Relaxed surfaces of BaBe13 (P4/mbm)

Miller indices refer to the conventional cell with roughly a = 7.4 Å, c = 5.8 Å. A slab's termination, or an adsorbate's site, needn't be the most stable one. Unless it was free, the lattice is the bulk crystal's, which may come from another functional.

A (100) slab (4 Ba and 52 Be atoms), relaxed in r2SCAN with the first 22 atoms held:
56
Lattice="5.7931 0 0 0 7.4118 0 0 0 30.0745" pbc="T T F"
Ba 2.897 0 12.397
Be 0 3.706 12.397
Be 0 5.841 12.863
Be 1.76 4.497 13.189
Be 4.033 4.497 13.189
Be 1.124 2.365 13.738
Be 4.669 2.365 13.738
Be 0 0.466 13.968
Be 0 4.172 14.533
Be 1.124 6.071 14.763
Be 4.669 6.071 14.763
Be 1.76 0.791 15.312
Be 4.033 0.791 15.312
Be 0 2.135 15.637
Be 0 0 16.103
Ba 2.897 3.706 16.103
Be 0 5.276 16.569
Be 1.76 6.62 16.895
Be 4.033 6.62 16.895
Be 1.124 1.34 17.444
Be 4.669 1.34 17.444
Be 0 3.24 17.674
Be 1.856 0.759 8.048
Be 3.937 0.759 8.048
Ba 2.897 3.916 8.242
Be 0 2.005 8.355
Be 0 7.372 8.641
Be 0 5.356 9.304
Be 1.766 6.613 9.532
Be 4.027 6.613 9.532
Be 1.138 1.368 10.081
Be 4.655 1.368 10.081
Be 0 3.282 10.168
Be 0 6.974 10.868
Be 1.168 5.03 11.061
Be 4.625 5.03 11.061
Be 1.772 2.933 11.574
Be 4.021 2.933 11.574
Be 0 1.571 11.942
Be 0 6.962 18.234
Be 1.114 5.066 18.462
Be 4.679 5.066 18.462
Be 1.762 2.923 19.09
Be 4.031 2.923 19.09
Be 0 1.547 19.359
Be 0 3.79 19.81
Ba 2.897 0.011 19.886
Be 0 5.919 20.178
Be 1.754 4.486 20.74
Be 4.039 4.486 20.74
Be 1.017 2.419 21.137
Be 4.776 2.419 21.137
Be 0 0.442 21.366
Be 0 4.129 21.979
Be 0.991 5.972 22.107
Be 4.802 5.972 22.107

A (001) slab (4 Ba and 52 Be atoms), relaxed in r2SCAN:
56
Lattice="7.4118 0 0 0 7.4118 0 0 0 27.3862" pbc="T T F"
Ba 3.706 3.706 7.693
Be 4.475 0.75 9.039
Be 0.75 2.936 9.039
Be 6.662 4.475 9.039
Be 2.936 6.662 9.039
Be 2.382 1.33 9.596
Be 6.081 2.382 9.596
Be 1.33 5.03 9.596
Be 5.03 6.081 9.596
Be 5.847 0.47 10.739
Be 0.47 1.565 10.739
Be 4.189 2.139 10.716
Be 2.139 3.223 10.716
Be 5.273 4.189 10.716
Be 3.223 5.273 10.716
Be 6.942 5.847 10.739
Be 1.565 6.942 10.739
Be 3.706 0 10.827
Be 0 3.706 10.827
Be 2.369 1.332 11.831
Be 6.08 2.369 11.831
Be 1.332 5.042 11.831
Be 5.042 6.08 11.831
Be 4.484 0.782 12.566
Be 0.782 2.928 12.566
Be 6.629 4.484 12.566
Be 2.928 6.629 12.566
Ba 0 0 13.688
Ba 3.706 3.706 13.698
Be 4.488 0.778 14.82
Be 0.778 2.924 14.82
Be 6.634 4.488 14.82
Be 2.924 6.634 14.82
Be 2.374 1.337 15.555
Be 6.075 2.374 15.555
Be 1.337 5.038 15.555
Be 5.038 6.075 15.555
Be 3.706 0 16.559
Be 4.176 2.141 16.647
Be 2.141 3.236 16.647
Be 0 3.706 16.559
Be 5.271 4.176 16.647
Be 3.236 5.271 16.647
Be 5.845 0.483 16.671
Be 0.483 1.567 16.671
Be 6.929 5.845 16.671
Be 1.567 6.929 16.671
Be 2.375 1.324 17.79
Be 6.088 2.375 17.79
Be 1.324 5.036 17.79
Be 5.036 6.088 17.79
Be 4.456 0.77 18.348
Be 0.77 2.956 18.348
Be 6.642 4.456 18.348
Be 2.956 6.642 18.348
Ba 0 0 19.693

A (110) slab (6 Ba and 78 Be atoms), relaxed in r2SCAN:
84
Lattice="5.7931 0 0 0 10.4818 0 0 0 31.5227" pbc="T T F"
Ba 2.897 10.403 7.626
Be 1.011 2.658 8.706
Be 4.782 2.658 8.706
Be 0 6.776 8.756
Be 0 8.962 8.767
Be 0 0.764 9.282
Be 0 4.5 9.321
Be 1.778 7.889 9.417
Be 4.015 7.889 9.417
Be 1.76 1.503 10.412
Be 4.033 1.503 10.412
Be 1.765 3.764 10.449
Be 4.028 3.764 10.449
Be 1.177 5.949 10.438
Be 4.616 5.949 10.438
Be 1.147 9.778 10.459
Be 4.646 9.778 10.459
Be 0 2.63 10.573
Be 0 7.858 10.559
Be 1.761 7.841 11.639
Be 4.032 7.841 11.639
Be 0 0.766 11.684
Be 0 4.491 11.697
Be 1.108 2.614 12.403
Be 4.685 2.614 12.403
Be 0 6.688 12.367
Be 0 9.041 12.364
Ba 2.897 5.24 13.132
Ba 2.897 10.477 13.106
Be 0 1.416 13.918
Be 0 3.804 13.917
Be 1.119 7.856 13.88
Be 4.674 7.856 13.88
Be 1.751 2.61 14.628
Be 4.042 2.61 14.628
Be 0 6.008 14.558
Be 0 9.696 14.566
Be 1.124 0.715 15.761
Be 4.669 0.715 15.761
Be 0 2.61 15.761
Be 1.124 4.506 15.761
Be 4.67 4.506 15.761
Be 1.761 6.728 15.761
Be 4.032 6.728 15.761
Be 0 7.851 15.761
Be 1.76 8.977 15.761
Be 4.034 8.977 15.761
Be 1.751 2.61 16.895
Be 4.042 2.61 16.895
Be 0 6.008 16.965
Be 0 9.696 16.957
Be 0 1.416 17.605
Be 0 3.804 17.606
Be 1.119 7.856 17.642
Be 4.674 7.856 17.642
Ba 2.897 5.24 18.391
Ba 2.897 10.477 18.417
Be 1.108 2.614 19.12
Be 4.685 2.614 19.12
Be 0 6.688 19.156
Be 0 9.041 19.159
Be 0 0.766 19.839
Be 0 4.491 19.825
Be 1.761 7.841 19.884
Be 4.032 7.841 19.884
Be 0 2.63 20.95
Be 0 7.858 20.964
Be 1.76 1.503 21.11
Be 4.033 1.503 21.11
Be 1.765 3.764 21.074
Be 4.028 3.764 21.074
Be 1.177 5.949 21.085
Be 4.616 5.949 21.085
Be 1.147 9.778 21.063
Be 4.646 9.778 21.063
Be 1.778 7.889 22.106
Be 4.015 7.889 22.106
Be 0 0.764 22.24
Be 0 4.5 22.202
Be 1.011 2.658 22.817
Be 4.782 2.658 22.817
Be 0 6.776 22.767
Be 0 8.962 22.756
Ba 2.897 10.403 23.896

A (201) slab (8 Ba and 104 Be atoms), relaxed in r2SCAN with the first 42 atoms held:
112
Lattice="7.4118 0 0 0 13.7541 0 0 0 28.2871" pbc="T T F"
Be 4.172 2.037 12.345
Be 6.946 8.914 12.345
Be 2.365 0.661 12.409
Be 1.34 7.538 12.409
Be 6.62 6.707 12.528
Be 4.497 13.584 12.528
Be 0.791 3.939 12.637
Ba 3.706 5.323 12.583
Be 2.914 10.816 12.637
Ba 0 12.2 12.583
Be 0.466 1.732 12.821
Be 6.071 3.108 12.757
Be 3.24 8.609 12.821
Be 5.046 9.985 12.757
Be 2.365 2.555 13.62
Be 1.34 9.432 13.62
Be 5.841 1.137 13.751
Be 5.276 8.014 13.751
Be 0.791 5.854 13.862
Be 2.914 12.731 13.862
Be 3.706 0.886 14.144
Be 0 7.763 14.144
Be 4.497 2.795 14.425
Be 6.62 9.672 14.425
Be 1.571 0.635 14.536
Be 2.135 7.512 14.536
Be 6.071 6.094 14.667
Be 5.046 12.971 14.667
Be 6.946 0.04 15.467
Be 2.365 5.541 15.53
Be 4.172 6.917 15.467
Be 1.34 12.418 15.53
Ba 0 3.326 15.704
Be 4.497 4.71 15.65
Ba 3.706 10.203 15.704
Be 6.62 11.587 15.65
Be 2.914 1.942 15.759
Be 0.791 8.819 15.759
Be 5.046 1.111 15.879
Be 0.466 6.612 15.942
Be 6.071 7.988 15.879
Be 3.24 13.489 15.942
Be 7.296 11.908 8.321
Be 1.891 11.138 8.521
Be 5.231 3.174 8.572
Be 2.122 4.526 8.551
Be 6.025 10.176 8.637
Ba 0.212 7.3 8.802
Ba 3.674 0.36 9.046
Be 7.07 4.051 9.159
Be 4.095 10.721 9.264
Be 6.705 1.977 9.399
Be 1.369 2.741 9.397
Be 5.072 4.953 9.406
Be 2.511 9.331 9.443
Be 3.281 6.119 9.484
Be 4.532 8.544 9.51
Be 6.884 13.742 9.472
Be 1.083 12.642 9.749
Be 3.397 3.581 9.807
Be 0.432 10.413 9.848
Be 5.934 11.878 9.789
Be 1.355 4.643 10.497
Be 5.141 6.617 10.486
Be 2.41 11.204 10.518
Be 0.841 1.009 10.671
Be 5.298 3.127 10.684
Be 5.819 9.897 10.695
Be 3 7.784 10.834
Be 7.393 2.981 11.04
Be 6.594 4.955 11.125
Be 3.735 9.723 11.115
Be 4.419 11.659 11.299
Be 6.084 1.199 11.42
Be 2.133 2.617 11.433
Be 1.61 9.401 11.45
Be 5.044 8.184 11.68
Be 1.338 0.465 16.607
Be 5.316 13.003 16.837
Be 5.839 6.032 16.854
Be 2.378 7.45 16.867
Be 0.713 10.744 16.988
Be 2.888 3.694 17.162
Be 3.687 5.668 17.247
Be 0.03 12.68 17.172
Be 6.705 0.865 17.453
Be 1.592 5.522 17.603
Be 4.547 7.64 17.616
Be 2.113 12.506 17.592
Be 1.435 2.032 17.801
Be 5.061 4.006 17.79
Be 6.116 11.2 17.769
Be 4.138 11.99 18.44
Be 7.102 5.068 18.48
Be 4.789 9.761 18.538
Be 2.228 10.525 18.498
Be 0.826 0.105 18.777
Be 6.987 2.53 18.803
Be 3.178 8.661 18.815
Be 6.217 13.072 18.844
Be 1.366 3.696 18.881
Be 5.075 5.908 18.89
Be 3 6.672 18.888
Be 0.389 11.682 19.024
Be 3.365 4.598 19.128
Ba 7.379 8.289 19.241
Ba 3.918 1.349 19.485
Be 5.828 4.123 19.736
Be 1.525 5.475 19.715
Be 2.319 12.227 19.651
Be 5.597 11.265 19.766
Be 3.59 10.495 19.966

A (221) slab (10 Ba and 130 Be atoms), relaxed in r2SCAN with the first 56 atoms held:
140
Lattice="10.4818 0 0 5.2409 12.7164 0 0 0 27.8351" pbc="T T F"
Be 6.022 1.552 11.657
Be 9.701 1.552 11.657
Be 7.861 9.122 11.706
Be 7.861 0.233 11.846
Ba 5.241 11.036 11.776
Ba 10.482 11.036 11.776
Be 6.022 7.803 11.894
Be 9.701 7.803 11.894
Be 6.742 5.713 12.244
Be 8.981 5.713 12.244
Be 1.44 1.28 12.258
Be 3.801 1.28 12.258
Be 2.62 3.181 12.327
Be 4.516 6.292 12.506
Be 11.207 6.292 12.506
Be 13.102 9.382 12.675
Be 7.861 2.281 12.772
Be 7.861 7.316 12.969
Be 13.102 7.316 12.969
Be 7.861 12.352 13.166
Be 2.62 5.251 13.264
Be 4.516 8.341 13.433
Be 11.207 8.341 13.433
Be 13.102 11.452 13.612
Be 6.681 0.636 13.681
Be 9.042 0.636 13.681
Be 6.742 8.92 13.695
Be 8.981 8.92 13.695
Be 6.022 6.83 14.045
Be 9.701 6.83 14.045
Be 2.62 1.684 14.093
Ba 5.241 3.597 14.163
Ba 10.482 3.597 14.163
Be 7.861 5.511 14.233
Be 0.781 0.365 14.282
Be 4.46 0.365 14.282
Be 3.801 6.558 14.645
Be 11.922 6.558 14.645
Be 6.742 10.991 14.632
Be 8.981 10.991 14.632
Be 13.102 8.459 14.715
Be 11.207 11.57 14.894
Be 14.998 11.57 14.894
Be 7.861 1.943 15.063
Be 7.861 7.56 15.16
Be 7.861 12.595 15.357
Be 13.102 12.595 15.357
Be 2.62 4.913 15.554
Be 13.102 10.53 15.651
Be 5.966 0.903 15.82
Be 9.757 0.903 15.82
Be 7.861 4.014 15.999
Be 1.501 1.482 16.082
Be 3.74 1.482 16.082
Be 6.681 5.915 16.069
Be 9.042 5.915 16.069
Be 13.098 9.92 8.505
Be 7.865 1.611 8.575
Be 6.167 10.096 8.622
Be 9.559 10.096 8.621
Be 11.22 11.389 8.687
Be 14.991 11.393 8.689
Be 2.621 1.157 8.844
Be 6.711 12.073 8.945
Be 9.018 12.075 8.946
Ba 5.249 5.884 9.028
Ba 10.47 5.883 9.032
Be 1.547 2.959 9.075
Be 3.688 2.964 9.074
Be 7.863 3.564 9.305
Be 4.466 9.076 9.357
Be 11.254 9.072 9.36
Be 13.103 11.809 9.391
Be 5.995 2.583 9.533
Be 9.731 2.582 9.528
Be 13.101 8.016 9.605
Be 6.51 0.515 9.837
Be 9.215 0.514 9.838
Be 7.862 10.48 9.857
Be 0.781 1.124 10.048
Be 6.714 8.644 9.964
Be 9.008 8.646 9.964
Be 4.459 1.13 10.052
Be 2.619 4.287 10.532
Be 13.102 9.869 10.609
Be 7.861 2.006 10.666
Be 2.62 2.148 10.66
Be 7.863 12.714 10.725
Be 7.86 7.053 10.89
Be 4.543 3.146 11.036
Be 11.178 3.141 11.036
Be 13.102 6.368 11.118
Be 6.759 3.718 11.239
Be 8.973 3.711 11.241
Be 3.875 8.109 11.311
Be 11.85 8.11 11.313
Be 5.999 12.131 16.349
Ba 5.191 8.856 16.448
Ba 10.523 8.868 16.387
Be 13.136 6.947 16.476
Be 7.777 10.759 16.5
Be 4.484 5.574 16.599
Be 9.674 12.016 16.586
Be 11.254 5.697 16.689
Be 11.873 11.872 17.026
Be 7.882 1.092 17.148
Be 3.683 3.469 17.054
Be 11.894 3.557 17.123
Be 14.405 11.798 17.113
Be 5.987 4.146 17.35
Be 7.86 7.39 17.298
Be 9.742 4.337 17.448
Be 7.778 12.712 17.478
Be 2.627 5.167 17.652
Be 7.851 5.339 17.757
Be 5.941 6.223 18.126
Be 7.883 3.213 18.197
Be 12.843 10.28 18.24
Be 6.424 11.204 18.226
Be 3.876 6.623 18.406
Be 9.804 6.562 18.428
Be 12.126 6.811 18.487
Be 8.512 10.912 18.528
Be 10.76 10.769 18.613
Be 13.055 12.304 18.701
Be 4.484 4.623 18.772
Be 11.25 4.8 18.874
Be 13.536 8.405 18.892
Be 4.458 10.264 18.935
Be 2.593 3.581 18.994
Be 11.381 8.694 19.07
Be 9.121 8.822 19.099
Be 7.045 9.288 19.11
Ba 5.182 1.417 19.257
Ba 10.48 1.433 19.271
Be 7.587 6.995 19.34
Be 5.295 7.928 19.296
Be 6.741 4.619 19.369
Be 8.928 4.703 19.429
Be 2.698 5.444 19.775

A (211) slab (8 Ba and 104 Be atoms), relaxed in r2SCAN with the first 45 atoms held:
112
Lattice="9.4071 0 0 2.2721 11.7587 0 0 0 27.2081" pbc="T T F"
Be 4.157 0.48 11.492
Be 7.588 2.006 11.604
Be 2.639 8.3 11.644
Be 11.219 10.379 11.601
Be 10.442 6.63 11.711
Be 8.299 7.269 11.811
Be 4.828 8.375 12.002
Be 1.101 4.423 12.247
Be 7.052 5.515 12.425
Be 4.132 2.405 12.635
Be 5.559 10.427 12.644
Be 7.748 10.793 12.645
Be 7.547 0.01 12.73
Ba 1.136 1.208 12.683
Be 5.84 1.208 12.683
Be 6.203 3.381 12.721
Be 8.392 3.746 12.721
Be 6.9 8.659 12.94
Be 3.443 9.75 13.118
Be 9.123 5.799 13.363
Be 5.652 6.905 13.554
Be 1.905 5.874 13.721
Be 3.51 7.544 13.654
Be 4.091 0.409 13.761
Be 2.733 3.795 13.764
Be 7.522 1.935 13.873
Be 5.192 8.859 14.121
Ba 9.896 8.859 14.121
Be 9.997 4.024 14.369
Be 6.207 0.084 14.521
Be 5.379 2.164 14.478
Be 4.021 5.549 14.481
Be 6.874 10.173 14.588
Be 4.732 10.813 14.688
Be 8.396 0.16 14.879
Be 6.94 7.967 15.124
Be 3.484 9.058 15.302
Be 9.127 2.212 15.521
Be 1.908 2.577 15.522
Be 9.972 5.948 15.512
Be 3.98 3.554 15.607
Be 2.272 4.751 15.56
Ba 6.976 4.751 15.56
Be 2.636 6.924 15.598
Be 4.825 7.29 15.598
Be 2.05 10.293 8.022
Be 1.364 0.183 8.125
Ba 7.555 1.854 8.066
Be 2.957 8.189 8.193
Be 7.212 6.435 8.312
Be 2.86 1.744 8.477
Be 5.075 6.848 8.632
Be 10.177 8.646 8.598
Be 3.011 5.51 8.698
Be 3.977 9.981 8.813
Be 6.005 4.866 8.892
Be 4.273 3.285 8.991
Be 8.304 4.923 9.223
Be 1.974 3.565 9.266
Ba 6.992 9.54 9.353
Be 4.62 1.065 9.456
Be 1.08 1.718 9.531
Be 9.018 6.955 9.732
Be 10.012 10.607 9.703
Be 1.905 7.212 9.787
Be 2.638 11.438 9.847
Be 2.555 0.128 9.902
Be 2.264 9.346 9.894
Be 1.024 5.282 9.962
Be 4.02 8.194 10.003
Be 6.929 6.311 10.387
Be 9.306 3.419 10.508
Be 3.213 2.2 10.581
Be 6.296 0.295 10.799
Be 5.476 2.43 10.837
Be 7.076 4.006 10.763
Be 9.906 8.608 10.841
Be 3.979 10.112 11.024
Be 8.771 5.334 11.254
Ba 4.035 5.308 11.364
Be 1.115 0.472 15.754
Be 7.002 1.474 16.055
Be 5.595 9.299 16.228
Be 2.185 10.442 16.333
Be 9.411 11.043 16.469
Be 7.832 9.366 16.556
Be 9.96 3.974 16.673
Be 3.928 5.599 16.709
Be 8.593 7.317 16.77
Be 8.804 0.632 16.851
Be 6.322 7.467 17.093
Be 10.092 9.011 17.157
Be 1.722 5.781 17.334
Ba 4.048 0.545 17.4
Be 1.044 1.923 17.373
Be 2.615 3.619 17.379
Be 8.43 2.663 17.693
Be 3.291 11.51 17.813
Be 6.363 2.573 17.856
Be 4.755 3.897 17.873
Be 9.03 5.483 18.034
Be 7.216 0.686 18.175
Be 5.428 5.849 18.278
Be 10.781 10.786 18.288
Be 8.799 10.096 18.435
Be 7.043 4.43 18.549
Be 7.134 8.732 18.481
Be 3.328 5.132 18.64
Be 7.373 6.592 18.655
Be 9.014 7.953 18.735
Ba 3.478 8.374 18.791
Be 9.24 0.966 18.907

A (101) slab (6 Ba and 78 Be atoms), relaxed in r2SCAN with the first 33 atoms held:
84
Lattice="7.4118 0 0 0 9.4071 0 0 0 29.2663" pbc="T T F"
Be 5.276 4.582 12.238
Be 6.071 2.467 12.464
Be 0 4.215 12.525
Ba 0 8.919 12.525
Be 1.34 5.964 12.585
Be 2.135 3.848 12.812
Be 4.497 0.835 12.932
Be 2.365 1.659 13.096
Be 6.62 5.923 13.424
Be 4.172 2.978 13.492
Be 0.466 2.533 13.84
Be 2.914 8.995 13.907
Be 6.071 3.851 14.236
Be 0.791 4.676 14.399
Be 5.841 1.663 14.52
Be 5.046 8.954 14.746
Be 3.706 1.295 14.807
Ba 3.706 5.999 14.807
Be 2.365 3.044 14.867
Be 1.571 0.928 15.094
Be 6.62 7.322 15.215
Be 1.34 8.147 15.378
Be 4.497 3.003 15.706
Be 6.946 0.058 15.774
Be 3.24 9.02 16.122
Be 0.791 6.075 16.189
Be 5.046 0.932 16.518
Be 2.914 1.756 16.681
Be 5.276 8.15 16.802
Be 6.071 6.034 17.029
Be 1.34 0.124 17.149
Ba 0 3.079 17.089
Be 0 7.783 17.089
Ba 7.341 5.276 7.76
Be 5.947 8.3 8.132
Be 4.408 6.562 8.421
Be 1.795 9.333 8.438
Be 7.168 0.823 8.598
Be 2.375 7.284 8.614
Be 4.005 8.615 8.919
Be 2.852 5.344 9.362
Be 0.342 8.191 9.363
Be 0.655 2.821 9.496
Ba 3.779 2.386 9.867
Be 5.845 9.377 9.851
Be 5.766 7.305 9.968
Be 1.051 0.888 10.133
Be 4.977 5.338 10.176
Be 3.671 7.03 10.328
Be 2.362 8.658 10.289
Be 6.611 1.775 10.442
Be 1.535 6.638 10.538
Be 6.577 3.814 10.673
Be 1.287 4.486 10.734
Be 6.908 5.867 11.213
Be 4.35 8.754 11.237
Be 0.805 2.502 11.626
Be 3.212 5.365 11.564
Be 5.002 6.695 11.938
Be 2.859 7.506 12.145
Be 4.39 4.271 17.42
Be 2.144 7.457 17.413
Be 2.319 5.262 17.683
Be 4.146 6.548 18.021
Be 6.678 0.137 18.061
Be 0.447 6.096 18.481
Be 2.798 2.97 18.705
Be 6.089 7.421 18.753
Be 1.241 1.162 18.949
Be 5.746 5.264 19.015
Be 0.798 8.315 18.961
Be 3.644 4.816 19.241
Be 5.018 3.152 19.288
Be 2.391 6.664 19.439
Be 1.602 4.621 19.705
Be 6.827 1.683 19.851
Ba 3.869 0.11 19.99
Be 4.47 6.532 20.135
Be 7.014 3.969 20.222
Be 1.255 2.685 20.376
Be 3.369 3.378 20.757
Be 4.99 4.709 20.998
Be 3.025 5.509 21.135
Be 5.606 2.766 21.187

A (001) slab (4 Ba and 52 Be atoms), relaxed in r2SCAN with the first 24 atoms held:
56
Lattice="7.4118 0 0 0 7.4118 0 0 0 26.2499" pbc="T T F"
Be 3.706 0 10.797
Be 5.841 0.466 10.797
Be 0.466 1.571 10.797
Be 4.172 2.135 10.797
Be 2.135 3.24 10.797
Be 0 3.706 10.797
Be 5.276 4.172 10.797
Be 3.24 5.276 10.797
Be 6.946 5.841 10.797
Be 1.571 6.946 10.797
Be 2.365 1.34 11.921
Be 6.071 2.365 11.921
Be 1.34 5.046 11.921
Be 5.046 6.071 11.921
Be 4.497 0.791 12.557
Be 0.791 2.914 12.557
Be 6.62 4.497 12.557
Be 2.914 6.62 12.557
Ba 0 0 13.693
Ba 3.706 3.706 13.693
Be 4.497 0.791 14.829
Be 0.791 2.914 14.829
Be 6.62 4.497 14.829
Be 2.914 6.62 14.829
Ba 0 0 7.78
Ba 3.706 3.706 7.78
Be 4.48 0.774 9.054
Be 0.774 2.932 9.054
Be 6.637 4.48 9.054
Be 2.932 6.637 9.054
Be 2.371 1.335 9.637
Be 6.077 2.371 9.637
Be 1.335 5.041 9.637
Be 5.041 6.077 9.637
Be 2.373 1.333 15.585
Be 6.079 2.373 15.585
Be 1.333 5.039 15.585
Be 5.039 6.079 15.585
Be 3.706 0 16.558
Be 0 3.706 16.558
Be 5.85 0.481 16.675
Be 0.481 1.562 16.675
Be 4.187 2.144 16.675
Be 2.144 3.224 16.675
Be 5.267 4.187 16.675
Be 3.224 5.267 16.675
Be 6.93 5.85 16.675
Be 1.562 6.93 16.675
Be 2.385 1.321 17.789
Be 6.091 2.385 17.789
Be 1.321 5.027 17.789
Be 5.027 6.091 17.789
Be 4.46 0.755 18.359
Be 0.755 2.951 18.359
Be 6.657 4.46 18.359
Be 2.951 6.657 18.359
